Relaxed crystal structures

BiScO3 (R3c), relaxed in r2SCANh:
{"group": "R3c", "cell": {"a": 5.755, "c": 14.411}, "sites": [["Bi", "6a", 0, 0, 0], ["Sc", "6a", 0, 0, 0.2133], ["O", "18b", 0.1059, 0.3598, 0.2752]]}

YBi16Sc15O48 (R3), relaxed in r2SCANh:
{"group": "R3", "cell": {"a": 11.549, "c": 28.939}, "sites": [["Y", "3a", 0, 0, 0], ["Bi", "3a", 0, 0, 0.1092], ["Bi", "3a", 0, 0, 0.3562], ["Bi", "3a", 0, 0, 0.6074], ["Bi", "3a", 0, 0, 0.8569], ["Bi", "9b", 0.002, 0.4987, 0.1069], ["Bi", "9b", 0.0092, 0.5005, 0.3574], ["Bi", "9b", 0.1672, 0.337, 0.94], ["Bi", "9b", 0.1675, 0.8323, 0.1906], ["Sc", "3a", 0, 0, 0.2497], ["Sc", "3a", 0, 0, 0.5009], ["Sc", "3a", 0, 0, 0.7513], ["Sc", "9b", 0.0003, 0.5025, 0.0005], ["Sc", "9b", 0.0003, 0.502, 0.7511], ["Sc", "9b", 0.0014, 0.5005, 0.2507], ["Sc", "9b", 0.1663, 0.8328, 0.8341], ["O", "9b", 0.0084, 0.2123, 0.6359], ["O", "9b", 0.0106, 0.2904, 0.3857], ["O", "9b", 0.0134, 0.2213, 0.1365], ["O", "9b", 0.0139, 0.2941, 0.8866], ["O", "9b", 0.0142, 0.717, 0.1376], ["O", "9b", 0.0136, 0.7941, 0.8877], ["O", "9b", 0.0152, 0.7228, 0.637], ["O", "9b", 0.0145, 0.7941, 0.3869], ["O", "9b", 0.0313, 0.8778, 0.0564], ["O", "9b", 0.0399, 0.8863, 0.5526], ["O", "9b", 0.042, 0.1536, 0.8035], ["O", "9b", 0.0441, 0.1541, 0.3024], ["O", "9b", 0.1794, 0.0526, 0.4697], ["O", "9b", 0.1788, 0.1257, 0.2188], ["O", "9b", 0.1798, 0.1224, 0.7199], ["O", "9b", 0.191, 0.4743, 0.6368]]}

Bi16Sc15AsO48 (R3), relaxed in r2SCANh:
{"group": "R3", "cell": {"a": 11.493, "c": 29.118}, "sites": [["Bi", "3a", 0, 0, 0], ["Bi", "3a", 0, 0, 0.242], ["Bi", "3a", 0, 0, 0.4902], ["Bi", "3a", 0, 0, 0.7412], ["Bi", "9b", 0.1602, 0.8205, 0.0712], ["Bi", "9b", 0.1637, 0.338, 0.573], ["Bi", "9b", 0.1673, 0.3356, 0.8255], ["Bi", "9b", 0.1681, 0.3386, 0.3219], ["Sc", "3a", 0, 0, 0.3472], ["Sc", "3a", 0, 0, 0.5948], ["Sc", "3a", 0, 0, 0.8471], ["Sc", "9b", 0.0009, 0.5009, 0.8472], ["Sc", "9b", 0.0017, 0.5047, 0.5979], ["Sc", "9b", 0.0051, 0.5006, 0.3454], ["Sc", "9b", 0.1643, 0.3343, 0.4297], ["As", "3a", 0, 0, 0.1105], ["O", "9b", 0.0378, 0.8625, 0.3804], ["O", "9b", 0.0395, 0.1752, 0.6264], ["O", "9b", 0.0413, 0.1569, 0.1385], ["O", "9b", 0.0492, 0.6822, 0.1269], ["O", "9b", 0.0505, 0.6877, 0.626], ["O", "9b", 0.053, 0.3747, 0.8799], ["O", "9b", 0.0529, 0.8745, 0.8788], ["O", "9b", 0.0541, 0.3693, 0.3769], ["O", "9b", 0.1217, 0.4392, 0.1281], ["O", "9b", 0.1232, 0.4443, 0.6279], ["O", "9b", 0.1239, 0.6807, 0.8789], ["O", "9b", 0.1324, 0.6823, 0.3758], ["O", "9b", 0.1524, 0.1158, 0.5429], ["O", "9b", 0.1549, 0.0446, 0.7949], ["O", "9b", 0.1551, 0.0463, 0.2962], ["O", "9b", 0.1708, 0.1378, 0.0417]]}

Bi15Sc16GaO48 (R3), relaxed in r2SCANh:
{"group": "R3", "cell": {"a": 11.393, "c": 28.639}, "sites": [["Bi", "3a", 0, 0, 0], ["Bi", "3a", 0, 0, 0.2457], ["Bi", "3a", 0, 0, 0.4963], ["Bi", "9b", 0.0033, 0.5018, 0.7476], ["Bi", "9b", 0.0028, 0.5038, 0.4973], ["Bi", "9b", 0.0045, 0.5084, 0.9942], ["Bi", "9b", 0.1634, 0.8264, 0.5808], ["Sc", "3a", 0, 0, 0.1067], ["Sc", "3a", 0, 0, 0.3564], ["Sc", "3a", 0, 0, 0.604], ["Sc", "3a", 0, 0, 0.8532], ["Sc", "9b", 0.0011, 0.498, 0.6062], ["Sc", "9b", 0.0116, 0.5051, 0.3566], ["Sc", "9b", 0.1639, 0.3335, 0.1885], ["Sc", "9b", 0.1703, 0.8253, 0.437], ["Ga", "3a", 0, 0, 0.7511], ["O", "9b", 0.0428, 0.3692, 0.1358], ["O", "9b", 0.045, 0.6844, 0.3842], ["O", "9b", 0.0464, 0.1861, 0.3854], ["O", "9b", 0.0459, 0.6753, 0.8882], ["O", "9b", 0.0485, 0.3699, 0.6402], ["O", "9b", 0.0486, 0.8667, 0.6341], ["O", "9b", 0.0541, 0.1809, 0.8869], ["O", "9b", 0.0551, 0.8759, 0.1384], ["O", "9b", 0.1252, 0.679, 0.1353], ["O", "9b", 0.1281, 0.6794, 0.6374], ["O", "9b", 0.1304, 0.4531, 0.8897], ["O", "9b", 0.1471, 0.1251, 0.8027], ["O", "9b", 0.1515, 0.0334, 0.5516], ["O", "9b", 0.152, 0.1237, 0.3043], ["O", "9b", 0.1597, 0.0484, 0.055], ["O", "9b", 0.1674, 0.0054, 0.7232]]}

AcBi16Sc15O48 (R3), relaxed in r2SCANh:
{"group": "R3", "cell": {"a": 11.615, "c": 28.969}, "sites": [["Bi", "3a", 0, 0, 0], ["Bi", "3a", 0, 0, 0.2463], ["Bi", "3a", 0, 0, 0.4977], ["Bi", "3a", 0, 0, 0.7466], ["Bi", "9b", 0.0044, 0.5027, 0.4978], ["Bi", "9b", 0.0115, 0.5028, 0.7481], ["Bi", "9b", 0.1638, 0.3545, 0.3293], ["Bi", "9b", 0.1651, 0.3386, 0.5811], ["Sc", "3a", 0, 0, 0.1069], ["Sc", "3a", 0, 0, 0.6019], ["Sc", "3a", 0, 0, 0.8534], ["Sc", "9b", 0.0001, 0.5086, 0.3542], ["Sc", "9b", 0.001, 0.5001, 0.8537], ["Sc", "9b", 0.1634, 0.8289, 0.9367], ["Sc", "9b", 0.1672, 0.3376, 0.4365], ["Ac", "3a", 0, 0, 0.3623], ["O", "9b", 0.0418, 0.2138, 0.3826], ["O", "9b", 0.0478, 0.6807, 0.8827], ["O", "9b", 0.0525, 0.37, 0.1342], ["O", "9b", 0.0529, 0.8756, 0.1374], ["O", "9b", 0.0541, 0.1787, 0.8852], ["O", "9b", 0.0561, 0.3807, 0.6363], ["O", "9b", 0.0615, 0.6885, 0.3827], ["O", "9b", 0.0638, 0.8837, 0.6336], ["O", "9b", 0.1218, 0.4412, 0.885], ["O", "9b", 0.1275, 0.6823, 0.6338], ["O", "9b", 0.1303, 0.6802, 0.1301], ["O", "9b", 0.1342, 0.4674, 0.385], ["O", "9b", 0.1535, 0.0442, 0.5499], ["O", "9b", 0.1536, 0.1279, 0.2964], ["O", "9b", 0.1555, 0.0524, 0.0534], ["O", "9b", 0.1548, 0.1131, 0.8027]]}

TlBi16Sc15O48 (R3), relaxed in r2SCAN:
{"group": "R3", "cell": {"a": 11.545, "c": 28.905}, "sites": [["Tl", "3a", 0, 0, 0], ["Bi", "3a", 0, 0, 0.1107], ["Bi", "3a", 0, 0, 0.3592], ["Bi", "3a", 0, 0, 0.6107], ["Bi", "3a", 0, 0, 0.8603], ["Bi", "9b", 0.0018, 0.4992, 0.1102], ["Bi", "9b", 0.0071, 0.5002, 0.3613], ["Bi", "9b", 0.1669, 0.3341, 0.1936], ["Bi", "9b", 0.1679, 0.3372, 0.9434], ["Sc", "3a", 0, 0, 0.2518], ["Sc", "3a", 0, 0, 0.5032], ["Sc", "3a", 0, 0, 0.7538], ["Sc", "9b", 0.0021, 0.5009, 0.253], ["Sc", "9b", 0.1647, 0.8311, 0.3362], ["Sc", "9b", 0.1657, 0.8315, 0.0867], ["Sc", "9b", 0.1665, 0.833, 0.8364], ["O", "9b", 0.009, 0.2117, 0.6381], ["O", "9b", 0.0105, 0.2922, 0.3877], ["O", "9b", 0.013, 0.2197, 0.1383], ["O", "9b", 0.0129, 0.7962, 0.8899], ["O", "9b", 0.0137, 0.2964, 0.8887], ["O", "9b", 0.0135, 0.7145, 0.1394], ["O", "9b", 0.0142, 0.7965, 0.3889], ["O", "9b", 0.0159, 0.7202, 0.6393], ["O", "9b", 0.0282, 0.8736, 0.0579], ["O", "9b", 0.0379, 0.884, 0.5548], ["O", "9b", 0.0396, 0.1539, 0.8056], ["O", "9b", 0.0427, 0.1549, 0.3042], ["O", "9b", 0.1782, 0.128, 0.2206], ["O", "9b", 0.1788, 0.0505, 0.4717], ["O", "9b", 0.1796, 0.1249, 0.7221], ["O", "9b", 0.1854, 0.474, 0.6391]]}

LuBi16Sc15O48 (R3), relaxed in r2SCANh:
{"group": "R3", "cell": {"a": 11.537, "c": 28.909}, "sites": [["Lu", "3a", 0, 0, 0], ["Bi", "3a", 0, 0, 0.1084], ["Bi", "3a", 0, 0, 0.3561], ["Bi", "3a", 0, 0, 0.6069], ["Bi", "3a", 0, 0, 0.8566], ["Bi", "9b", 0.0014, 0.4991, 0.1066], ["Bi", "9b", 0.0066, 0.5007, 0.3569], ["Bi", "9b", 0.1669, 0.3357, 0.9398], ["Bi", "9b", 0.1673, 0.8326, 0.1902], ["Sc", "3a", 0, 0, 0.2496], ["Sc", "3a", 0, 0, 0.5004], ["Sc", "3a", 0, 0, 0.7507], ["Sc", "9b", 0.0002, 0.5014, 0.7506], ["Sc", "9b", 0.0002, 0.5016, 0.0002], ["Sc", "9b", 0.0009, 0.5003, 0.2503], ["Sc", "9b", 0.1664, 0.8329, 0.8337], ["O", "9b", 0.0099, 0.2145, 0.6357], ["O", "9b", 0.0114, 0.2915, 0.3855], ["O", "9b", 0.0133, 0.2206, 0.1361], ["O", "9b", 0.0135, 0.7939, 0.8868], ["O", "9b", 0.0137, 0.2941, 0.8861], ["O", "9b", 0.014, 0.7177, 0.1369], ["O", "9b", 0.0144, 0.7218, 0.6364], ["O", "9b", 0.0141, 0.7941, 0.3864], ["O", "9b", 0.0337, 0.8802, 0.0551], ["O", "9b", 0.0397, 0.8862, 0.5523], ["O", "9b", 0.0412, 0.1536, 0.803], ["O", "9b", 0.0426, 0.1539, 0.3022], ["O", "9b", 0.1791, 0.1262, 0.2187], ["O", "9b", 0.1796, 0.0526, 0.4693], ["O", "9b", 0.1798, 0.1239, 0.7195], ["O", "9b", 0.1885, 0.051, 0.9695]]}

LaBi16Sc15O48 (R3), relaxed in r2SCANh:
{"group": "R3", "cell": {"a": 11.592, "c": 28.956}, "sites": [["La", "3a", 0, 0, 0], ["Bi", "3a", 0, 0, 0.1136], ["Bi", "3a", 0, 0, 0.3601], ["Bi", "3a", 0, 0, 0.6129], ["Bi", "3a", 0, 0, 0.8619], ["Bi", "9b", 0.0042, 0.4983, 0.1119], ["Bi", "9b", 0.017, 0.4987, 0.3633], ["Bi", "9b", 0.1682, 0.8314, 0.1953], ["Bi", "9b", 0.1687, 0.3423, 0.9449], ["Sc", "3a", 0, 0, 0.2534], ["Sc", "3a", 0, 0, 0.5062], ["Sc", "3a", 0, 0, 0.7572], ["Sc", "9b", 0, 0.5061, 0.0055], ["Sc", "9b", 0.0007, 0.5037, 0.7562], ["Sc", "9b", 0.0034, 0.5007, 0.2562], ["Sc", "9b", 0.1669, 0.8329, 0.8392], ["O", "9b", 0.0032, 0.204, 0.6411], ["O", "9b", 0.0091, 0.2874, 0.3901], ["O", "9b", 0.0137, 0.2241, 0.1413], ["O", "9b", 0.0143, 0.7151, 0.1433], ["O", "9b", 0.0137, 0.7956, 0.8948], ["O", "9b", 0.015, 0.2956, 0.892], ["O", "9b", 0.0155, 0.7944, 0.3923], ["O", "9b", 0.0194, 0.7263, 0.643], ["O", "9b", 0.0265, 0.8728, 0.0628], ["O", "9b", 0.0408, 0.8866, 0.5572], ["O", "9b", 0.0435, 0.1535, 0.8093], ["O", "9b", 0.0497, 0.155, 0.3066], ["O", "9b", 0.1719, 0.4604, 0.643], ["O", "9b", 0.1778, 0.1246, 0.2228], ["O", "9b", 0.1789, 0.0534, 0.4745], ["O", "9b", 0.1799, 0.1182, 0.7256]]}

Bi15Sc16AlO48 (R3), relaxed in r2SCANh:
{"group": "R3", "cell": {"a": 11.377, "c": 28.623}, "sites": [["Bi", "3a", 0, 0, 0], ["Bi", "3a", 0, 0, 0.245], ["Bi", "3a", 0, 0, 0.4958], ["Bi", "9b", 0.0024, 0.5026, 0.4967], ["Bi", "9b", 0.0038, 0.5027, 0.7471], ["Bi", "9b", 0.0063, 0.5101, 0.9933], ["Bi", "9b", 0.1623, 0.8253, 0.5807], ["Sc", "3a", 0, 0, 0.1065], ["Sc", "3a", 0, 0, 0.3564], ["Sc", "3a", 0, 0, 0.6037], ["Sc", "3a", 0, 0, 0.8531], ["Sc", "9b", 0.0016, 0.4979, 0.606], ["Sc", "9b", 0.0146, 0.5056, 0.3568], ["Sc", "9b", 0.1644, 0.3338, 0.1882], ["Sc", "9b", 0.1722, 0.8241, 0.4362], ["Al", "3a", 0, 0, 0.7532], ["O", "9b", 0.0407, 0.368, 0.1356], ["O", "9b", 0.0452, 0.6742, 0.8885], ["O", "9b", 0.0447, 0.6851, 0.3836], ["O", "9b", 0.046, 0.1865, 0.385], ["O", "9b", 0.0476, 0.3694, 0.6403], ["O", "9b", 0.0484, 0.8666, 0.6337], ["O", "9b", 0.0548, 0.1811, 0.8864], ["O", "9b", 0.0554, 0.8764, 0.1384], ["O", "9b", 0.1241, 0.6785, 0.135], ["O", "9b", 0.1281, 0.6793, 0.6372], ["O", "9b", 0.1307, 0.4533, 0.8894], ["O", "9b", 0.1429, 0.1236, 0.8011], ["O", "9b", 0.1512, 0.0329, 0.5511], ["O", "9b", 0.152, 0.1235, 0.3042], ["O", "9b", 0.161, 0.0035, 0.724], ["O", "9b", 0.1606, 0.0496, 0.055]]}

Bi16Sc15InO48 (R3), relaxed in r2SCANh:
{"group": "R3", "cell": {"a": 11.521, "c": 28.863}, "sites": [["Bi", "3a", 0, 0, 0], ["Bi", "3a", 0, 0, 0.2487], ["Bi", "3a", 0, 0, 0.4994], ["Bi", "3a", 0, 0, 0.7494], ["Bi", "9b", 0.0002, 0.5001, 0.4994], ["Bi", "9b", 0.0011, 0.4998, 0.7495], ["Bi", "9b", 0.1663, 0.334, 0.5829], ["Bi", "9b", 0.1661, 0.3363, 0.3325], ["Sc", "3a", 0, 0, 0.1066], ["Sc", "3a", 0, 0, 0.6057], ["Sc", "3a", 0, 0, 0.856], ["Sc", "9b", 0.0001, 0.5002, 0.856], ["Sc", "9b", 0, 0.5012, 0.3561], ["Sc", "9b", 0.0005, 0.5008, 0.6059], ["Sc", "9b", 0.167, 0.334, 0.4394], ["In", "3a", 0, 0, 0.3563], ["O", "9b", 0.0495, 0.1847, 0.3869], ["O", "9b", 0.0517, 0.6801, 0.8866], ["O", "9b", 0.0528, 0.1797, 0.887], ["O", "9b", 0.0526, 0.3725, 0.1369], ["O", "9b", 0.0533, 0.3744, 0.6373], ["O", "9b", 0.0527, 0.8734, 0.1376], ["O", "9b", 0.0543, 0.6814, 0.3867], ["O", "9b", 0.0545, 0.8746, 0.6369], ["O", "9b", 0.1264, 0.4464, 0.887], ["O", "9b", 0.1274, 0.4493, 0.3872], ["O", "9b", 0.1275, 0.6801, 0.1364], ["O", "9b", 0.1273, 0.6804, 0.6368], ["O", "9b", 0.1535, 0.0403, 0.5534], ["O", "9b", 0.1535, 0.1139, 0.8038], ["O", "9b", 0.1539, 0.0419, 0.0541], ["O", "9b", 0.1535, 0.1178, 0.3024]]}

Bi16Sc15SbO48 (R3), relaxed in r2SCANh:
{"group": "R3", "cell": {"a": 11.569, "c": 28.676}, "sites": [["Bi", "3a", 0, 0, 0], ["Bi", "3a", 0, 0, 0.245], ["Bi", "3a", 0, 0, 0.4961], ["Bi", "3a", 0, 0, 0.7478], ["Bi", "9b", 0.0019, 0.504, 0.4986], ["Bi", "9b", 0.0046, 0.5007, 0.7476], ["Bi", "9b", 0.1628, 0.3492, 0.3302], ["Bi", "9b", 0.167, 0.3364, 0.5815], ["Sc", "3a", 0, 0, 0.1074], ["Sc", "3a", 0, 0, 0.6025], ["Sc", "3a", 0, 0, 0.8556], ["Sc", "9b", 0.0002, 0.4989, 0.8547], ["Sc", "9b", 0, 0.5067, 0.3556], ["Sc", "9b", 0.1653, 0.8306, 0.939], ["Sc", "9b", 0.1662, 0.3358, 0.4377], ["Sb", "3a", 0, 0, 0.3549], ["O", "9b", 0.0423, 0.2063, 0.3826], ["O", "9b", 0.0501, 0.6779, 0.8863], ["O", "9b", 0.05, 0.8723, 0.1382], ["O", "9b", 0.0508, 0.3679, 0.1351], ["O", "9b", 0.0547, 0.3777, 0.6373], ["O", "9b", 0.0562, 0.1808, 0.8873], ["O", "9b", 0.0598, 0.6863, 0.385], ["O", "9b", 0.0619, 0.8816, 0.6346], ["O", "9b", 0.1262, 0.6805, 0.6361], ["O", "9b", 0.1287, 0.4478, 0.8868], ["O", "9b", 0.1292, 0.6794, 0.1336], ["O", "9b", 0.1341, 0.4637, 0.3862], ["O", "9b", 0.1479, 0.1159, 0.3024], ["O", "9b", 0.1529, 0.038, 0.5508], ["O", "9b", 0.1547, 0.0458, 0.0541], ["O", "9b", 0.1553, 0.1137, 0.8044]]}
